Relaxed structures: F-43m ZnSe(110) on Pnma Sb2Se3(100)

2 cells of ZnSe(110) on 1 of Sb2Se3(100), with [1-10] along [010]; the film is strained by +3.1% and +0.0% in the plane and −1.2% along its normal. The learned potential PET-MAD placed the film on the substrate, for up to three pairs of terminations. DFT then relaxed up to 6 Å on each side of the interface, with the rest of the substrate held and the rest of the film rigid, and the same atoms of each slab alone.

The strained slab of F-43m ZnSe(110) alone (20 Se and 20 Zn atoms), relaxed in r2SCAN+rVV10:
40
Lattice="3.9915 0 0 0 11.6356 0 0 0 32" pbc="T T F"
Se 0.997 5.118 7.008
Se 0.997 10.937 7.009
Zn 2.992 0.44 7.632
Zn 2.992 6.255 7.633
Zn 1.002 3.768 9.034
Zn 1.002 9.586 9.035
Se 2.996 2.321 9.119
Se 2.995 8.138 9.12
Zn 2.997 0.843 11.099
Se 0.999 5.21 11.06
Zn 2.997 6.661 11.1
Se 1 11.028 11.062
Se 2.995 2.322 13.043
Zn 0.999 3.763 13.043
Se 2.995 8.14 13.043
Zn 0.999 9.58 13.043
Zn 2.995 0.854 15.014
Se 0.999 5.231 15.014
Zn 2.995 6.671 15.014
Se 0.999 11.049 15.014
Se 2.995 2.322 16.985
Zn 0.999 3.763 16.985
Se 2.995 8.14 16.985
Zn 0.999 9.58 16.985
Zn 2.995 0.854 18.957
Se 0.999 5.231 18.956
Zn 2.995 6.671 18.957
Se 0.999 11.049 18.956
Se 2.996 2.305 20.939
Zn 1.002 3.756 20.9
Se 2.996 8.123 20.939
Zn 1.002 9.574 20.9
Se 1 5.231 22.883
Se 1 11.049 22.883
Zn 2.998 0.861 22.966
Zn 2.998 6.679 22.966
Zn 0.997 3.35 24.367
Zn 0.997 9.167 24.367
Se 2.994 2.21 24.991
Se 2.994 8.028 24.991
